Relaxed structures from a DFT study of Al on Ge's site at the I3 (T2) stacking fault on (0001) in Ge (P63/mmc)

They can include metastable forms, forms that only their symmetry keeps from distorting, and reference structures, such as a clean host or a free molecule. Many lattices were held, and may come from another functional. Learned potentials proposed many of the starting structures, and made any amorphous part.

A periodic cell with the fault and a point defect at one site (1 Al and 191 Ge atoms, charge -1), relaxed in r2SCAN:
192
Lattice="11.9986 -6.9274 0 0 13.8548 0 0 0 26.3789" pbc="T T T"
Ge 5.999 -3.464 0.025
Ge 10.003 -3.465 0.029
Ge 4.013 -0.007 0.034
Ge 8 0.001 0.025
Ge 2 3.479 0.033
Ge 5.995 3.462 0.029
Ge 9.999 3.463 0.025
Ge -0.001 6.928 0.025
Ge 4 6.928 0.025
Ge 7.998 6.928 0.025
Ge 11.984 6.92 0.033
Ge 2 10.396 0.029
Ge 10.012 -3.47 2.505
Ge 0.005 0.003 2.495
Ge 3.995 0.004 2.495
Ge 8.011 -0.001 2.499
Ge 11.994 0.012 2.499
Ge 2 3.458 2.495
Ge 5.987 3.457 2.505
Ge 9.992 3.454 2.499
Ge 4.004 6.939 2.499
Ge 7.988 6.927 2.499
Ge 2 10.406 2.505
Ge 6.007 10.382 2.499
Ge 4.02 -2.299 3.31
Ge 8.006 -2.313 3.318
Ge 6.001 1.132 3.31
Al 1.999 1.155 3.325
Ge 9.998 1.154 3.323
Ge 0.018 4.632 3.31
Ge 3.981 4.632 3.311
Ge 7.991 4.614 3.317
Ge 11.977 4.627 3.31
Ge 1.999 8.091 3.318
Ge 5.998 8.082 3.323
Ge 9.996 8.059 3.31
Ge 4.001 -2.295 5.788
Ge 8.001 -2.31 5.792
Ge 5.989 1.147 5.788
Ge 2 1.155 5.79
Ge 9.998 1.155 5.795
Ge 0.012 4.613 5.788
Ge 3.987 4.614 5.788
Ge 7.997 4.618 5.792
Ge 11.997 4.632 5.788
Ge 2 8.084 5.793
Ge 5.999 8.082 5.795
Ge 10.009 8.074 5.788
Ge 5.996 -3.46 6.62
Ge 10.005 -3.466 6.614
Ge 0.017 0.01 6.643
Ge 3.985 0.01 6.644
Ge 7.995 0.003 6.621
Ge 2.001 3.447 6.644
Ge 5.995 3.462 6.613
Ge 10.004 3.468 6.621
Ge 0.001 6.923 6.62
Ge 3.999 6.923 6.621
Ge 8.005 6.93 6.621
Ge 2.001 10.398 6.614
Ge 5.999 -3.462 9.096
Ge 10.001 -3.464 9.092
Ge 4.007 -0.003 9.11
Ge 7.999 0 9.097
Ge 2 3.472 9.109
Ge 5.997 3.463 9.091
Ge 9.999 3.465 9.097
Ge 0.001 6.928 9.096
Ge 3.999 6.928 9.097
Ge 8 6.928 9.097
Ge 11.993 6.924 9.109
Ge 2 10.394 9.092
Ge 9.997 -5.772 9.931
Ge 8.001 -2.31 9.923
Ge 11.996 -2.308 9.931
Ge 2 1.155 9.926
Ge 6.001 1.157 9.931
Ge 9.999 1.155 9.924
Ge 4.002 4.62 9.931
Ge 7.996 4.617 9.923
Ge 1.999 8.085 9.923
Ge 5.999 8.083 9.924
Ge 0 11.544 9.931
Ge 3.999 11.543 9.931
Ge 9.998 -5.769 12.381
Ge 8 -2.308 12.377
Ge 11.997 -2.307 12.381
Ge 2.001 1.156 12.378
Ge 6.002 1.158 12.382
Ge 10 1.156 12.378
Ge 4.004 4.62 12.382
Ge 8 4.619 12.377
Ge 2.001 8.083 12.377
Ge 6 8.083 12.378
Ge 0.002 11.544 12.382
Ge 4 11.544 12.382
Ge 7.998 -4.617 13.21
Ge 2 -1.153 13.209
Ge 5.999 -1.154 13.206
Ge 9.997 -1.153 13.21
Ge 0 2.31 13.209
Ge 3.999 2.31 13.209
Ge 8.001 2.311 13.21
Ge 2 5.773 13.206
Ge 6.001 5.775 13.209
Ge 9.999 5.774 13.206
Ge 0 9.236 13.21
Ge 4 9.235 13.21
Ge 7.999 -4.617 15.686
Ge 2 -1.154 15.686
Ge 5.999 -1.154 15.683
Ge 9.998 -1.154 15.686
Ge 0 2.31 15.686
Ge 3.999 2.31 15.686
Ge 8 2.31 15.686
Ge 2 5.773 15.683
Ge 6 5.774 15.686
Ge 9.999 5.773 15.683
Ge 0 9.236 15.686
Ge 3.999 9.236 15.686
Ge 9.999 -5.772 16.514
Ge 4.001 -2.308 16.514
Ge 7.999 -2.308 16.514
Ge 2 1.156 16.515
Ge 6 1.155 16.514
Ge 10 1.155 16.515
Ge 0.001 4.62 16.514
Ge 4 4.62 16.514
Ge 8.001 4.62 16.514
Ge 2 8.082 16.514
Ge 6 8.083 16.514
Ge 0 11.547 16.514
Ge 9.999 -5.774 18.967
Ge 3.999 -2.309 18.967
Ge 7.997 -2.309 18.965
Ge 1.999 1.154 18.967
Ge 5.998 1.154 18.967
Ge 9.998 1.154 18.966
Ge 0 4.618 18.967
Ge 3.998 4.618 18.967
Ge 7.998 4.618 18.965
Ge 11.997 4.619 18.967
Ge 1.998 8.081 18.965
Ge 5.998 8.082 18.966
Ge 6 -3.464 19.795
Ge 9.998 -3.463 19.793
Ge 0 0.001 19.799
Ge 3.999 0.001 19.798
Ge 7.999 0 19.795
Ge 2 3.463 19.798
Ge 6 3.464 19.794
Ge 9.998 3.464 19.795
Ge 0 6.928 19.795
Ge 3.999 6.928 19.794
Ge 7.998 6.927 19.794
Ge 1.999 10.391 19.793
Ge 6 -3.463 22.269
Ge 9.998 -3.463 22.266
Ge 0.003 0.002 22.274
Ge 3.997 0.002 22.273
Ge 7.999 -0.001 22.268
Ge 2 3.461 22.273
Ge 6 3.465 22.267
Ge 9.998 3.464 22.268
Ge 0.001 6.928 22.269
Ge 3.999 6.928 22.268
Ge 7.999 6.927 22.268
Ge 2 10.391 22.266
Ge 9.996 -5.772 23.099
Ge 7.999 -2.31 23.104
Ge 11.996 -2.308 23.1
Ge 1.999 1.154 23.119
Ge 6.001 1.155 23.099
Ge 9.998 1.154 23.101
Ge 4.001 4.619 23.099
Ge 7.998 4.618 23.104
Ge 1.999 8.082 23.104
Ge 5.998 8.082 23.1
Ge -0.001 11.543 23.1
Ge 3.999 11.543 23.1
Ge 3.999 -2.308 25.569
Ge 8.001 -2.311 25.577
Ge 1.998 1.154 25.594
Ge 5.997 1.153 25.569
Ge 9.998 1.154 25.573
Ge 0.001 4.618 25.569
Ge 3.997 4.618 25.569
Ge 7.995 4.616 25.577
Ge 11.997 4.619 25.569
Ge 1.999 8.085 25.577
Ge 5.998 8.082 25.572
Ge 9.998 8.081 25.569

A periodic cell with the fault and a point defect at one site (1 Al and 191 Ge atoms, charge -1), relaxed in r2SCAN:
192
Lattice="11.9986 -6.9274 0 0 13.8548 0 0 0 26.3789" pbc="T T T"
Ge 5.992 -3.458 0.015
Ge 9.978 -3.472 0.007
Al 0 0.001 0.022
Ge 4.002 0.024 0.008
Ge 8 0.001 0.021
Ge 2.021 3.455 0.008
Ge 6.007 3.469 0.015
Ge 10.017 3.451 0.008
Ge 0 6.92 0.015
Ge 4 6.929 0.021
Ge 7.997 6.951 0.008
Ge 1.981 10.379 0.007
Ge 5.998 -3.462 2.489
Ge 9.998 -3.476 2.485
Ge 0.001 0.001 2.486
Ge 3.989 0.009 2.485
Ge 7.999 0.001 2.493
Ge 2.002 3.451 2.485
Ge 6.002 3.466 2.49
Ge 10.011 3.47 2.485
Ge 0 6.926 2.49
Ge 4 6.928 2.492
Ge 8.01 6.936 2.485
Ge 1.988 10.397 2.485
Ge 10.014 -5.782 3.34
Ge 3.994 -2.306 3.311
Ge 8.003 -2.312 3.318
Ge 1.984 1.146 3.34
Ge 5.994 1.153 3.318
Ge 9.999 1.16 3.318
Ge 0 4.612 3.311
Ge 3.995 4.615 3.318
Ge 8.004 4.622 3.311
Ge 1.998 8.088 3.318
Ge 6.004 8.08 3.318
Ge 0 11.564 3.34
Ge 9.992 -5.768 5.804
Ge 3.997 -2.307 5.787
Ge 7.999 -2.309 5.791
Ge 2.006 1.159 5.804
Ge 5.999 1.155 5.791
Ge 9.999 1.155 5.791
Ge 0 4.616 5.787
Ge 3.999 4.618 5.791
Ge 8.001 4.62 5.787
Ge 1.999 8.083 5.791
Ge 5.999 8.082 5.791
Ge 0 11.538 5.804
Ge 5.998 -3.462 6.621
Ge 9.999 -3.46 6.63
Ge 0.001 0.001 6.625
Ge 4.003 0 6.63
Ge 8 0.001 6.623
Ge 2.001 3.467 6.63
Ge 6.002 3.466 6.621
Ge 9.997 3.463 6.63
Ge 0.001 6.926 6.621
Ge 4 6.928 6.623
Ge 7.997 6.928 6.63
Ge 2.003 10.391 6.63
Ge 5.999 -3.463 9.096
Ge 9.999 -3.461 9.102
Ge 0 0.001 9.098
Ge 4.001 -0.001 9.102
Ge 7.999 0.001 9.098
Ge 1.999 3.466 9.102
Ge 6 3.465 9.097
Ge 9.997 3.464 9.102
Ge 0 6.927 9.097
Ge 3.999 6.928 9.098
Ge 7.997 6.927 9.102
Ge 2.002 10.391 9.102
Ge 9.998 -5.773 9.928
Ge 4 -2.31 9.931
Ge 7.997 -2.309 9.928
Ge 1.999 1.155 9.928
Ge 5.999 1.156 9.928
Ge 9.998 1.154 9.928
Ge -0.001 4.62 9.931
Ge 4 4.619 9.928
Ge 7.997 4.618 9.931
Ge 1.999 8.081 9.928
Ge 5.998 8.083 9.928
Ge -0.001 11.546 9.928
Ge 9.999 -5.772 12.38
Ge 4 -2.308 12.382
Ge 7.999 -2.308 12.38
Ge 2 1.156 12.38
Ge 6 1.156 12.38
Ge 10 1.155 12.381
Ge 0 4.62 12.382
Ge 4.001 4.619 12.38
Ge 7.999 4.619 12.382
Ge 2 8.082 12.38
Ge 5.999 8.084 12.38
Ge 0 11.547 12.38
Ge 7.999 -4.618 13.21
Ge 1.999 -1.154 13.21
Ge 5.999 -1.153 13.21
Ge 9.998 -1.154 13.21
Ge 0 2.31 13.21
Ge 3.999 2.31 13.21
Ge 7.999 2.309 13.21
Ge 2 5.773 13.21
Ge 5.999 5.774 13.21
Ge 9.998 5.773 13.21
Ge 0 9.237 13.21
Ge 3.999 9.237 13.21
Ge 7.999 -4.618 15.687
Ge 1.999 -1.154 15.688
Ge 5.999 -1.153 15.686
Ge 9.998 -1.155 15.686
Ge 0 2.309 15.688
Ge 3.998 2.309 15.687
Ge 8 2.309 15.686
Ge 2 5.773 15.686
Ge 5.999 5.775 15.686
Ge 9.999 5.774 15.687
Ge 0 9.238 15.687
Ge 3.998 9.237 15.686
Ge 10 -5.772 16.519
Ge 4 -2.308 16.514
Ge 7.998 -2.308 16.515
Ge 2 1.155 16.519
Ge 6 1.157 16.515
Ge 10 1.154 16.515
Ge 0 4.62 16.514
Ge 4.001 4.62 16.515
Ge 7.999 4.619 16.514
Ge 2 8.082 16.515
Ge 5.999 8.084 16.515
Ge 0 11.547 16.519
Ge 10.001 -5.775 18.972
Ge 3.999 -2.31 18.966
Ge 7.997 -2.309 18.967
Ge 1.996 1.153 18.972
Ge 5.999 1.156 18.967
Ge 9.998 1.154 18.967
Ge -0.001 4.619 18.966
Ge 3.999 4.618 18.967
Ge 7.997 4.618 18.966
Ge 1.998 8.081 18.967
Ge 5.998 8.083 18.967
Ge -0.001 11.549 18.972
Ge 5.999 -3.463 19.799
Ge 9.998 -3.461 19.794
Ge 0 0 19.814
Ge 4.002 0 19.794
Ge 7.999 0.001 19.795
Ge 2 3.466 19.794
Ge 5.999 3.465 19.799
Ge 9.997 3.463 19.794
Ge -0.001 6.927 19.799
Ge 3.999 6.928 19.795
Ge 7.997 6.927 19.794
Ge 2.001 10.39 19.794
Ge 5.997 -3.462 22.274
Ge 9.998 -3.464 22.266
Ge 0 0.001 22.291
Ge 3.999 0.002 22.266
Ge 7.999 0.001 22.27
Ge 2.001 3.463 22.266
Ge 6.002 3.466 22.275
Ge 10 3.465 22.266
Ge 0 6.925 22.275
Ge 4 6.928 22.27
Ge 8 6.929 22.266
Ge 1.999 10.392 22.266
Ge 9.985 -5.765 23.109
Ge 3.995 -2.307 23.105
Ge 7.999 -2.308 23.101
Ge 2.013 1.163 23.109
Ge 5.999 1.154 23.102
Ge 9.997 1.155 23.102
Ge -0.001 4.614 23.106
Ge 3.998 4.619 23.102
Ge 8.002 4.621 23.105
Ge 2 8.082 23.102
Ge 5.998 8.081 23.101
Ge -0.001 11.53 23.109
Ge 10.003 -5.776 25.57
Ge 3.986 -2.301 25.581
Ge 7.992 -2.299 25.576
Ge 9.994 1.144 25.576
Ge 1.995 1.153 25.571
Ge 6.011 1.156 25.576
Ge -0.001 4.604 25.582
Ge 4.006 4.628 25.576
Ge 8.011 4.626 25.582
Ge 2.004 8.072 25.576
Ge 5.987 8.084 25.575
Ge -0.001 11.552 25.571
